Relaxed point defects in Li2AgI3 (Cmc21)

Each is one defect in a periodic cell, named by the atoms that it adds and removes. Nearby atoms may have rearranged, and its site needn't be the most stable one. Unless it was free, the lattice is the bulk crystal's, which may come from another functional.

Te in place of one I atom (Ag8I23Li16Te, charge +1), loosely relaxed in r2SCAN+rVV10:
48
Lattice="9.0993 0 7.3956 -9.0993 0 7.3956 2.2748 -11.7416 0" pbc="T T T"
I 2.148 -1.25 2.622
I 2.231 -9.265 2.713
I -0.055 -5.197 2.928
I -2.307 -1.298 2.854
Te 4.566 -5.369 3.097
Li -0.038 -10.403 3.744
Li 4.529 -10.441 3.684
Ag 2.25 -6.647 3.707
Li 0.006 -2.59 3.677
Ag -2.4 -6.495 3.851
I 4.584 -3.466 5.21
I 9.106 -10.413 6.445
I 0.019 -2.596 6.42
I 4.574 -10.439 6.457
I -4.592 -10.315 6.456
I -0.01 -10.319 6.469
I -4.549 -2.359 6.535
I 2.143 -6.673 6.556
I 6.969 -6.732 6.567
I -6.649 -6.379 6.655
I -2.461 -6.42 6.67
Ag 4.568 -5.49 7.313
Li -6.956 -1.156 7.282
Li -2.148 -1.157 7.279
Li -2.303 -9.087 7.377
Li -6.849 -9.029 7.358
Li 6.842 -9.271 7.516
Li 2.292 -9.211 7.479
Ag -0.06 -5.219 7.517
Ag 9.128 -5.216 7.519
Li 1.865 -1.08 7.601
Li 7.329 -1.002 7.644
Ag -4.534 -4.827 7.846
Li -4.536 -2.455 9.739
I -2.127 -1.228 10.011
I -2.26 -9.304 10.12
I 4.556 -5.075 10.073
I 2.302 -9.125 10.219
I 6.803 -9.148 10.241
I 2.292 -1.301 10.24
I 0.034 -5.206 10.319
Li 0.046 -10.426 11.079
Li 4.542 -10.408 11.127
Ag -2.247 -6.691 11.118
Li -0.015 -2.601 11.072
Li 4.542 -2.577 11.125
Ag 2.397 -6.479 11.232
I -0.024 -2.597 13.815

Te in place of one I atom (Ag8I23Li16Te, atomic moments summing to 0.7 μB), relaxed in r2SCAN+rVV10:
48
Lattice="9.0993 0 7.3956 -9.0993 0 7.3956 2.2748 -11.7416 0" pbc="T T T"
I 2.218 -9.321 2.734
I 2.297 -1.304 2.739
I -2.252 -1.349 2.757
I 0.127 -5.238 2.898
Ag 2.585 -6.653 3.483
Li -0.066 -10.507 3.734
Li 4.549 -10.459 3.687
Ag -2.27 -6.547 3.715
Li 0.047 -2.591 3.679
Li 4.647 -2.413 3.68
I -4.564 -10.423 6.448
I 4.539 -10.429 6.444
I 9.099 -10.449 6.443
I 2.298 -6.574 6.389
I -4.559 -2.535 6.377
I -0.011 -2.501 6.43
I 4.563 -2.488 6.443
I -0.044 -10.399 6.475
I 6.875 -6.623 6.605
I -2.348 -6.505 6.557
Li 2.264 -9.157 7.342
Ag 0.046 -5.191 7.342
Ag 4.562 -5.171 7.342
Li -6.843 -9.177 7.369
Li 6.826 -9.239 7.413
Li -2.321 -9.13 7.405
Li -6.792 -1.29 7.373
Li -2.316 -1.286 7.359
Li 2.271 -1.29 7.373
Li 6.851 -1.301 7.399
Ag 9.142 -5.165 7.47
Ag -4.646 -5.168 7.602
I 2.27 -9.195 10.101
I 2.265 -1.304 10.131
I -2.199 -1.222 10.117
I -2.306 -9.163 10.162
I 6.801 -9.231 10.166
I -0.107 -5.178 10.186
I 4.539 -5.16 10.177
Te -4.506 -5.008 10.256
Ag 2.227 -6.534 11.034
Li 4.538 -2.556 11.028
Li 4.513 -10.452 11.089
Li -0.011 -10.385 11.077
Li 0.006 -2.571 11.078
Ag -2.456 -6.483 11.186
I 2.276 -6.59 13.847
I 0.019 -2.531 13.834

Te in place of one I atom (Ag8I23Li16Te, charge -1), loosely relaxed in r2SCAN+rVV10:
48
Lattice="9.0993 0 7.3956 -9.0993 0 7.3956 2.2748 -11.7416 0" pbc="T T T"
I -2.262 -1.33 2.749
I 2.206 -9.217 2.761
I -0.005 -5.193 2.833
I 2.252 -1.239 2.752
Te 4.535 -4.985 2.907
Ag 2.494 -6.489 3.598
Li -0.022 -10.481 3.703
Li 4.535 -10.379 3.659
Ag -2.291 -6.581 3.664
Li 0.032 -2.598 3.663
Li 4.543 -2.491 3.71
I 4.548 -10.43 6.439
I -4.546 -2.536 6.356
I -0.004 -2.534 6.428
I -0.014 -10.452 6.457
I -4.55 -10.433 6.464
I 9.125 -10.432 6.459
I -2.323 -6.586 6.473
I 2.231 -6.625 6.504
I 6.874 -6.624 6.51
I 4.555 -2.476 6.492
Ag 4.549 -5.21 7.26
Li -2.275 -9.151 7.401
Li 2.264 -9.188 7.365
Li 6.832 -9.191 7.373
Li -6.813 -9.139 7.411
Ag -0.035 -5.205 7.41
Ag 9.135 -5.208 7.406
Li -6.777 -1.319 7.391
Li -2.308 -1.33 7.385
Li 2.259 -1.287 7.386
Li 6.854 -1.293 7.39
Ag -4.543 -5.161 7.671
I 6.806 -9.263 10.127
I -2.23 -9.223 10.149
I 2.303 -9.245 10.116
I 4.546 -5.166 10.132
I -2.244 -1.274 10.145
I 2.25 -1.327 10.144
I -0.003 -5.203 10.234
Ag -2.513 -6.492 10.991
Li 4.543 -2.581 11.029
Li 4.544 -10.481 11.108
Li 0.026 -10.446 11.09
Ag 2.286 -6.58 11.067
Li -0.027 -2.615 11.07
I 0.023 -2.535 13.833
I 2.325 -6.578 13.875

Te in place of one I atom (Ag8I23Li16Te, charge +3), loosely relaxed in r2SCAN+rVV10:
48
Lattice="9.0993 0 7.3956 -9.0993 0 7.3956 2.2748 -11.7416 0" pbc="T T T"
I 2.102 -9.476 2.572
I 2.375 -1.352 2.727
I -2.12 -1.137 2.769
I 0.108 -5.151 3.028
Ag 2.37 -6.753 3.434
Li 0.09 -2.472 3.747
Li 4.399 -10.635 3.853
Ag -2.244 -6.49 3.909
Li 4.615 -2.201 3.925
Li -0.369 -10.499 4.001
I 2.392 -6.627 6.241
I 8.923 -10.358 6.292
I -4.465 -10.546 6.356
I -4.492 -2.49 6.382
I 4.526 -10.381 6.522
I 0.026 -2.456 6.464
I 4.542 -2.499 6.57
I 0.034 -10.376 6.658
I 6.816 -6.545 6.669
I -2.153 -6.476 6.765
Ag -4.523 -5.146 6.956
Ag 0.349 -5.087 7.292
Li -2.302 -9.251 7.352
Ag 4.473 -5.158 7.438
Li -6.8 -1.354 7.379
Li -2.232 -1.292 7.42
Li 6.789 -1.164 7.403
Li 6.771 -9.171 7.499
Li 2.326 -9.109 7.47
Li 2.265 -1.224 7.453
Ag 8.778 -4.851 7.707
Te -5.082 -7.321 8.68
I 0.18 -5.022 10.143
I -2.25 -1.326 10.144
I 6.786 -9.077 10.232
I 2.262 -9.042 10.216
I -2.787 -8.813 10.164
I 2.317 -1.264 10.166
I 4.697 -5.039 10.253
Li 0.127 -10.508 11.003
Li 4.525 -10.428 11.004
Li 4.649 -2.386 10.988
Ag 2.438 -6.4 11.123
Li 0.065 -2.439 11.134
Ag -1.534 -6.641 11.453
I -0.045 -2.408 13.861
I 2.029 -6.361 14.043
Li 2.258 -9.483 14.436

Te in place of one I atom (Ag8I23Li16Te, charge +2, atomic moments summing to 0.8 μB), loosely relaxed in r2SCAN+rVV10:
48
Lattice="9.0993 0 7.3956 -9.0993 0 7.3956 2.2748 -11.7416 0" pbc="T T T"
I 2.145 -1.259 2.614
I 2.259 -9.28 2.693
I 0.024 -5.185 2.911
I -2.305 -1.304 2.881
Te 4.556 -5.489 3.091
Li 4.523 -10.483 3.716
Li 0.008 -2.554 3.701
Li -0.035 -10.406 3.752
Ag 2.195 -6.722 3.766
Ag -2.366 -6.462 3.81
I 4.608 -3.548 5.109
I 9.097 -10.406 6.442
I 0.061 -2.596 6.432
I 4.567 -10.415 6.47
I -4.592 -10.327 6.458
I -0.005 -10.326 6.471
I 2.151 -6.673 6.574
I 6.963 -6.737 6.585
I -6.674 -6.38 6.629
I -2.419 -6.426 6.634
I -4.542 -2.435 6.599
Li -6.851 -9.056 7.329
Li -2.303 -9.121 7.349
Ag 4.572 -5.505 7.338
Li -6.961 -1.172 7.269
Li -2.132 -1.172 7.271
Li 6.841 -9.311 7.542
Li 2.283 -9.241 7.504
Ag -0.039 -5.205 7.531
Ag 9.113 -5.203 7.509
Li 1.847 -1.033 7.651
Li 7.361 -0.96 7.689
Ag -4.52 -4.959 7.85
Li -4.527 -2.384 9.639
I -2.121 -1.203 10.013
I -2.305 -9.307 10.103
I 4.556 -5.067 10.076
I 2.288 -9.096 10.234
I 6.815 -9.128 10.256
I -0.046 -5.186 10.326
I 2.3 -1.297 10.274
Li 0.037 -10.41 11.085
Li 4.539 -10.391 11.133
Li -0.013 -2.545 11.092
Ag -2.201 -6.752 11.173
Ag 2.361 -6.442 11.203
Li 4.546 -2.558 11.166
I -0.055 -2.596 13.82
